Relaxed structures from a DFT study of Mo on W's site at the 1/2⟨111⟩ edge dislocation in W (Im-3m)

They can include metastable forms and reference structures, such as a clean host or a free molecule. Learned potentials proposed many of the starting structures, and made any amorphous part.

The defect in the dipole's cell (MoW608), relaxed in PBEsol with the first 430 atoms held:
609
Lattice="39.8148 0 0 0.4843 31.2347 -2.5757 0 0 7.7272" pbc="T T T"
W 19.298 15.622 -1.289
W 0.711 15.689 -1.291
W 3.355 15.82 -1.294
W 16.659 15.759 -1.286
W 6.01 15.929 -1.294
W 14.012 15.882 -1.284
W 8.679 15.984 -1.291
W 11.351 15.967 -1.287
W 0.592 20.234 -1.29
W 19.429 20.182 -1.291
W 3.272 20.339 -1.292
W 16.762 20.297 -1.286
W 5.967 20.417 -1.292
W 11.377 20.444 -1.288
W 14.076 20.389 -1.286
W 8.672 20.455 -1.29
W 3.152 24.807 -1.289
W 16.925 24.777 -1.291
W 5.909 24.88 -1.291
W 8.663 24.918 -1.29
W 11.415 24.911 -1.289
W 14.168 24.861 -1.289
W 40.011 29.091 -1.287
W 3.028 29.21 -1.289
W 17.08 29.177 -1.29
W 5.849 29.31 -1.29
W 14.257 29.289 -1.29
W 8.653 29.368 -1.291
W 11.45 29.361 -1.29
W 5.374 9.097 -0.057
W 7.901 9.272 -0.063
W 0.574 0.068 -0.001
W 17.627 0.074 -0.002
W 3.426 0.197 -0.001
W 14.772 0.211 -0.003
W 6.273 0.311 -0.003
W 11.928 0.324 0
W 9.102 0.365 -0.002
W 26.237 4.12 -0.001
W 29.012 4.095 0
W 31.789 4.123 0.001
W 23.455 4.192 0
W 34.573 4.195 0
W 20.657 4.295 0.002
W 37.372 4.295 -0.003
W 0.37 4.408 -0.006
W 17.84 4.415 0.005
W 3.21 4.536 -0.01
W 14.991 4.553 0.006
W 6.105 4.687 -0.01
W 12.079 4.715 -0.001
W 9.093 4.819 0
W 23.569 8.638 -0.002
W 26.292 8.576 -0.002
W 29.019 8.553 -0.001
W 31.748 8.574 0.001
W 34.474 8.634 0.002
W 20.855 8.729 0.001
W 37.193 8.722 -0.002
W 18.154 8.838 0.008
W 39.901 8.827 -0.008
W 2.76 8.949 -0.023
W 15.489 8.968 0.026
W 10.375 9.293 0.041
W 29.024 13.022 -0.001
W 31.713 13.048 0.002
W 23.664 13.137 -0.005
W 26.338 13.055 -0.004
W 34.39 13.124 0.003
W 37.052 13.234 0.002
W 21.007 13.252 -0.003
W 18.364 13.384 -0.001
W 39.701 13.363 0
W 2.523 13.502 -0.004
W 15.731 13.528 0.002
W 5.157 13.643 -0.005
W 7.801 13.742 -0.004
W 13.098 13.666 0.002
W 10.452 13.753 0
W 18.472 17.949 0.001
W 39.592 17.923 -0.003
W 2.43 18.047 -0.005
W 5.097 18.148 -0.005
W 15.82 18.071 0.002
W 7.779 18.21 -0.003
W 10.468 18.217 0
W 13.151 18.166 0.002
W 18.644 22.481 -0.005
W 2.308 22.552 -0.002
W 5.031 22.632 -0.004
W 15.933 22.578 -0.001
W 7.758 22.681 -0.003
W 10.486 22.687 -0.001
W 13.212 22.651 0
W 18.875 26.91 -0.005
W 2.158 26.983 0
W 16.072 27.02 -0.002
W 4.952 27.076 -0.002
W 7.733 27.134 -0.003
W 10.508 27.145 -0.002
W 13.285 27.104 -0.001
W 38.972 31.217 -0.001
W 12.895 9.13 0.063
W 7.845 6.914 1.249
W 22.458 2.027 1.288
W 36.509 2.071 1.286
W 19.623 2.152 1.289
W 39.346 2.193 1.285
W 2.385 2.325 1.284
W 16.77 2.29 1.288
W 13.895 2.44 1.286
W 5.261 2.468 1.286
W 8.141 2.579 1.282
W 11.014 2.568 1.288
W 28.098 6.325 1.287
W 30.85 6.332 1.288
W 22.591 6.436 1.289
W 25.346 6.362 1.287
W 33.605 6.383 1.288
W 19.829 6.534 1.292
W 36.365 6.465 1.286
W 17.058 6.646 1.3
W 39.13 6.564 1.281
W 2.091 6.674 1.271
W 4.908 6.789 1.259
W 14.248 6.765 1.31
W 11.331 6.902 1.325
W 25.418 10.831 1.284
W 28.12 10.79 1.286
W 30.826 10.796 1.288
W 33.528 10.847 1.29
W 22.728 10.913 1.284
W 36.219 10.936 1.29
W 20.054 11.022 1.287
W 38.894 11.047 1.287
W 17.401 11.149 1.293
W 1.731 11.175 1.279
W 4.355 11.326 1.27
W 14.775 11.3 1.302
W 6.958 11.479 1.267
W 9.565 11.543 1.288
W 12.173 11.461 1.306
W 22.818 15.442 1.283
W 36.124 15.464 1.291
W 20.178 15.576 1.285
W 38.766 15.598 1.287
W 1.592 15.734 1.284
W 17.539 15.714 1.289
W 14.896 15.844 1.292
W 4.239 15.86 1.281
W 12.24 15.945 1.29
W 6.899 15.955 1.283
W 9.57 15.986 1.287
W 1.483 20.271 1.284
W 17.653 20.261 1.288
W 4.169 20.369 1.283
W 6.868 20.435 1.285
W 12.278 20.431 1.289
W 14.973 20.361 1.29
W 9.574 20.457 1.287
W 1.309 24.746 1.289
W 17.845 24.745 1.283
W 4.072 24.835 1.286
W 15.086 24.836 1.286
W 6.828 24.898 1.285
W 9.58 24.921 1.286
W 12.332 24.899 1.287
W 1.141 29.131 1.288
W 18.025 29.135 1.285
W 3.97 29.246 1.286
W 6.786 29.336 1.285
W 12.383 29.343 1.285
W 15.196 29.255 1.286
W 9.586 29.374 1.285
W 3.644 8.994 2.544
W 6.228 9.16 2.504
W 8.746 9.3 2.54
W 18.579 0.028 2.575
W 1.525 0.112 2.575
W 4.377 0.238 2.574
W 15.724 0.166 2.573
W 7.218 0.338 2.571
W 12.874 0.291 2.574
W 10.042 0.362 2.574
W 27.163 4.106 2.575
W 29.937 4.099 2.576
W 32.716 4.143 2.576
W 24.384 4.164 2.575
W 35.505 4.226 2.575
W 21.591 4.258 2.577
W 38.308 4.331 2.572
W 1.313 4.449 2.568
W 18.781 4.373 2.579
W 15.946 4.505 2.583
W 4.167 4.583 2.566
W 7.089 4.737 2.574
W 13.058 4.661 2.581
W 10.076 4.81 2.566
W 24.476 8.614 2.573
W 27.2 8.563 2.574
W 29.928 8.555 2.576
W 32.656 8.59 2.577
W 21.758 8.696 2.575
W 35.381 8.661 2.577
W 19.052 8.8 2.581
W 38.098 8.755 2.572
W 0.982 8.865 2.564
W 16.375 8.921 2.593
W 13.754 9.07 2.625
W 11.222 9.255 2.642
W 27.232 13.038 2.573
W 29.921 13.024 2.576
W 24.554 13.105 2.571
W 32.607 13.068 2.578
W 21.891 13.211 2.572
W 35.28 13.158 2.579
W 19.244 13.339 2.574
W 37.936 13.276 2.577
W 0.766 13.408 2.574
W 16.608 13.479 2.577
W 3.401 13.55 2.571
W 13.976 13.623 2.578
W 6.037 13.683 2.571
W 11.336 13.732 2.577
W 8.685 13.758 2.573
W 19.353 17.905 2.576
W 0.66 17.966 2.572
W 16.705 18.033 2.577
W 3.317 18.084 2.57
W 14.043 18.138 2.578
W 5.99 18.174 2.571
W 8.675 18.219 2.573
W 11.364 18.205 2.576
W 16.838 22.548 2.574
W 3.215 22.581 2.572
W 14.12 22.63 2.576
W 5.939 22.653 2.572
W 8.667 22.688 2.573
W 11.395 22.68 2.575
W 3.09 27.016 2.574
W 17.005 26.986 2.572
W 5.88 27.1 2.573
W 8.658 27.144 2.573
W 11.433 27.137 2.574
W 14.212 27.08 2.574
W 20.015 31.216 2.575
W 3.022 6.712 3.841
W 5.87 6.835 3.829
W 5.223 11.382 3.842
W 7.826 11.514 3.846
W 20.57 2.109 3.864
W 37.454 2.111 3.861
W 0.48 2.236 3.86
W 17.724 2.243 3.864
W 3.342 2.372 3.86
W 14.856 2.39 3.862
W 6.223 2.512 3.862
W 11.973 2.532 3.86
W 9.099 2.584 3.859
W 26.263 6.345 3.862
W 29.015 6.322 3.863
W 31.768 6.345 3.864
W 23.51 6.408 3.863
W 34.524 6.407 3.863
W 20.75 6.499 3.866
W 37.286 6.497 3.86
W 0.238 6.599 3.854
W 17.984 6.607 3.872
W 15.193 6.724 3.884
W 8.96 6.919 3.85
W 12.319 6.864 3.899
W 26.318 10.813 3.861
W 29.022 10.786 3.862
W 31.728 10.808 3.864
W 23.624 10.882 3.859
W 34.427 10.874 3.866
W 20.943 10.983 3.861
W 37.113 10.971 3.865
W 18.283 11.105 3.866
W 39.78 11.088 3.86
W 2.609 11.222 3.852
W 15.648 11.246 3.874
W 13.041 11.413 3.883
W 10.437 11.53 3.874
W 21.058 15.53 3.86
W 37.005 15.508 3.865
W 39.646 15.643 3.862
W 18.419 15.668 3.863
W 2.473 15.778 3.858
W 15.778 15.802 3.867
W 5.124 15.897 3.857
W 13.127 15.916 3.867
W 7.788 15.974 3.86
W 10.46 15.981 3.864
W 18.542 20.222 3.863
W 2.377 20.306 3.859
W 15.868 20.331 3.865
W 5.068 20.395 3.859
W 7.77 20.447 3.861
W 13.178 20.412 3.865
W 10.476 20.453 3.863
W 2.231 24.778 3.863
W 16.005 24.808 3.861
W 4.99 24.859 3.861
W 7.746 24.911 3.861
W 10.498 24.919 3.862
W 13.25 24.882 3.862
W 18.971 29.092 3.86
W 2.086 29.171 3.863
W 16.137 29.217 3.861
W 4.91 29.28 3.861
W 13.319 29.319 3.861
W 7.72 29.356 3.861
W 10.518 29.371 3.861
W 16.676 0.12 5.149
W 5.325 0.277 5.149
W 13.822 0.253 5.149
W 8.161 0.356 5.148
W 36.438 4.259 5.149
W 39.246 4.369 5.146
W 2.259 4.491 5.142
W 5.133 4.634 5.141
W 11.078 4.768 5.137
W 25.384 8.593 5.149
W 39.001 8.79 5.146
W 1.873 8.905 5.135
W 4.513 9.043 5.108
W 7.064 9.223 5.073
W 28.128 13.027 5.149
W 25.445 13.078 5.147
W 22.777 13.173 5.147
W 20.125 13.295 5.148
W 1.645 13.455 5.149
W 4.278 13.598 5.146
W 6.918 13.717 5.147
W 38.711 17.879 5.149
W 1.544 18.008 5.147
W 4.206 18.118 5.146
W 6.884 18.195 5.147
W 17.742 22.515 5.148
W 4.122 22.608 5.147
W 6.848 22.669 5.148
W 17.939 26.949 5.147
W 6.806 27.119 5.148
W 9.583 27.148 5.149
W 15.141 27.052 5.149
W 39.438 0.025 5.15
W 2.475 0.155 5.151
W 10.984 0.347 5.151
W 25.311 4.14 5.151
W 28.088 4.098 5.151
W 30.863 4.108 5.152
W 22.524 4.224 5.152
W 33.644 4.167 5.151
W 19.72 4.334 5.154
W 16.896 4.459 5.158
W 14.028 4.606 5.156
W 8.095 4.783 5.159
W 28.11 8.556 5.15
W 30.838 8.562 5.152
W 33.565 8.611 5.153
W 22.663 8.666 5.15
W 36.287 8.69 5.151
W 19.952 8.763 5.154
W 17.263 8.878 5.163
W 14.616 9.017 5.187
W 12.057 9.2 5.225
W 9.556 9.3 5.156
W 30.817 13.033 5.152
W 33.499 13.094 5.154
W 36.167 13.195 5.154
W 38.819 13.319 5.152
W 17.486 13.431 5.151
W 14.854 13.577 5.154
W 12.218 13.703 5.154
W 9.568 13.762 5.15
W 20.233 17.86 5.15
W 17.589 17.992 5.153
W 14.932 18.106 5.154
W 9.572 18.221 5.15
W 12.259 18.189 5.153
W 1.403 22.52 5.151
W 15.027 22.606 5.151
W 9.577 22.69 5.15
W 12.304 22.668 5.151
W 1.223 26.947 5.152
W 4.022 27.047 5.15
W 12.358 27.123 5.15
W 20.968 31.17 5.151
W 35.567 2.032 6.438
W 21.515 2.067 6.44
W 18.675 2.197 6.44
W 38.399 2.151 6.436
W 1.431 2.28 6.436
W 15.814 2.339 6.439
W 4.301 2.42 6.437
W 12.933 2.49 6.436
W 7.182 2.55 6.436
W 10.057 2.582 6.439
W 27.181 6.332 6.438
W 29.933 6.325 6.439
W 24.428 6.383 6.439
W 32.686 6.362 6.44
W 35.444 6.435 6.438
W 21.671 6.467 6.441
W 38.208 6.53 6.435
W 1.163 6.636 6.426
W 18.907 6.569 6.446
W 3.961 6.749 6.413
W 6.849 6.882 6.393
W 27.219 10.799 6.437
W 29.924 10.788 6.439
W 32.629 10.825 6.441
W 21.835 10.947 6.436
W 24.52 10.855 6.435
W 35.324 10.903 6.442
W 38.005 11.008 6.439
W 0.849 11.131 6.433
W 19.167 11.063 6.44
W 16.523 11.196 6.447
W 3.483 11.273 6.424
W 6.089 11.435 6.417
W 8.694 11.537 6.429
W 21.938 15.485 6.435
W 37.886 15.553 6.44
W 16.128 6.685 6.456
W 13.293 6.811 6.466
W 10.273 6.922 6.451
W 13.906 11.357 6.457
W 11.304 11.501 6.455
W 27.294 19.744 -1.306
W 29.904 19.707 -1.28
W 32.509 19.806 -1.269
W 24.691 19.889 -1.308
W 22.074 20.048 -1.298
W 35.115 19.968 -1.275
W 37.748 20.111 -1.284
W 28.292 24.316 -1.313
W 25.295 24.435 -1.316
W 34.635 24.492 -1.264
W 22.466 24.559 -1.306
W 37.433 24.605 -1.277
W 0.388 24.712 -1.285
W 19.688 24.674 -1.297
W 28.536 28.658 -1.29
W 31.41 28.687 -1.285
W 25.66 28.755 -1.287
W 34.294 28.821 -1.287
W 22.78 28.905 -1.29
W 19.919 29.047 -1.291
W 37.164 28.962 -1.286
W 31.748 24.358 -1.243
W 26.544 22.047 -0.075
W 26.379 17.541 -0.004
W 29.029 17.482 -0.001
W 31.679 17.526 0.002
W 34.319 17.643 0.003
W 23.743 17.668 -0.005
W 21.111 17.813 -0.002
W 36.952 17.787 0.001
W 29.044 21.95 -0.009
W 23.981 22.227 -0.037
W 34.086 22.198 0.041
W 36.725 22.336 0.015
W 21.334 22.366 -0.014
W 39.411 22.451 0.004
W 27.512 26.476 0.011
W 30.494 26.451 -0.006
W 24.564 26.64 -0.007
W 33.462 26.606 0.009
W 21.698 26.785 -0.009
W 36.337 26.75 0.008
W 39.165 26.873 0.003
W 27.611 30.895 -0.001
W 30.434 30.884 0.002
W 24.772 30.992 0
W 33.269 30.964 0.001
W 21.919 31.124 0
W 36.119 31.087 -0.001
W 31.537 22.017 0.075
W 25.276 1.925 1.288
W 28.078 1.871 1.288
W 30.875 1.886 1.288
W 33.684 1.962 1.288
W 25.469 15.328 1.282
W 28.136 15.263 1.285
W 30.808 15.27 1.289
W 33.473 15.345 1.292
W 28.162 19.717 1.275
W 30.772 19.73 1.302
W 25.557 19.832 1.267
W 33.375 19.859 1.307
W 22.949 19.998 1.275
W 35.989 20.019 1.298
W 20.313 20.139 1.283
W 38.632 20.153 1.289
Mo 29.62 24.322 1.303
W 26.269 24.381 1.25
W 32.728 24.405 1.321
W 23.4 24.52 1.266
W 35.575 24.53 1.308
W 20.611 24.637 1.277
W 38.358 24.643 1.296
W 26.621 28.712 1.289
W 29.495 28.654 1.29
W 32.371 28.728 1.288
W 23.738 28.855 1.286
W 35.253 28.869 1.289
W 20.87 29.001 1.285
W 38.115 29.006 1.29
W 27.377 21.99 2.508
W 24.845 22.175 2.526
W 27.261 17.512 2.572
W 29.912 17.486 2.576
W 24.621 17.621 2.571
W 32.56 17.559 2.578
W 35.196 17.691 2.578
W 21.989 17.765 2.573
W 37.831 17.833 2.575
W 29.856 21.949 2.605
W 32.371 22.081 2.645
W 34.955 22.247 2.606
W 22.222 22.323 2.557
W 19.544 22.444 2.569
W 37.615 22.376 2.586
W 0.499 22.486 2.577
W 28.517 26.43 2.582
W 31.504 26.503 2.576
W 25.533 26.584 2.567
W 22.648 26.74 2.566
W 34.427 26.658 2.584
W 37.283 26.793 2.582
W 19.813 26.871 2.57
W 40.102 26.911 2.578
W 28.553 30.879 2.576
W 31.377 30.902 2.579
W 25.721 30.952 2.575
W 34.218 31.003 2.576
W 22.871 31.078 2.576
W 37.07 31.13 2.574
W 26.425 19.784 3.844
W 23.822 19.946 3.848
W 27.253 24.342 3.824
W 24.344 24.48 3.839
W 21.536 24.598 3.849
W 26.212 1.9 3.864
W 29.01 1.869 3.864
W 31.809 1.906 3.864
W 23.399 1.99 3.864
W 34.625 1.995 3.863
W 26.357 15.299 3.859
W 29.026 15.257 3.862
W 31.697 15.288 3.866
W 23.701 15.401 3.858
W 34.357 15.382 3.868
W 29.032 19.701 3.86
W 31.64 19.764 3.881
W 34.243 19.915 3.88
W 21.195 20.095 3.857
W 36.867 20.066 3.87
W 39.518 20.194 3.863
W 30.756 24.326 3.905
W 33.689 24.453 3.89
W 36.506 24.568 3.879
W 18.767 24.71 3.857
W 39.281 24.678 3.869
W 27.581 28.672 3.86
W 30.454 28.661 3.869
W 24.698 28.804 3.863
W 33.333 28.773 3.865
W 36.209 28.917 3.865
W 21.824 28.955 3.861
W 39.064 29.049 3.865
W 28.145 17.492 5.149
W 25.5 17.579 5.147
W 22.866 17.717 5.147
W 28.225 21.95 5.105
W 25.704 22.117 5.088
W 23.107 22.277 5.125
W 20.442 22.405 5.142
W 26.51 26.53 5.149
W 23.601 26.692 5.143
W 20.754 26.829 5.144
W 26.667 30.919 5.149
W 30.796 17.501 5.153
W 33.44 17.599 5.154
W 36.074 17.739 5.153
W 30.698 21.969 5.212
W 33.225 22.144 5.206
W 35.837 22.293 5.172
W 38.511 22.415 5.158
W 29.499 26.418 5.151
W 32.49 26.553 5.161
W 35.385 26.706 5.161
W 38.225 26.834 5.156
W 29.493 30.875 5.152
W 32.322 30.929 5.154
W 23.822 31.034 5.152
W 35.168 31.044 5.15
W 38.021 31.173 5.15
W 27.145 1.882 6.44
W 29.942 1.874 6.44
W 32.746 1.932 6.44
W 24.339 1.955 6.439
W 27.246 15.277 6.436
W 29.917 15.259 6.44
W 32.586 15.314 6.443
W 24.584 15.362 6.434
W 35.241 15.422 6.443
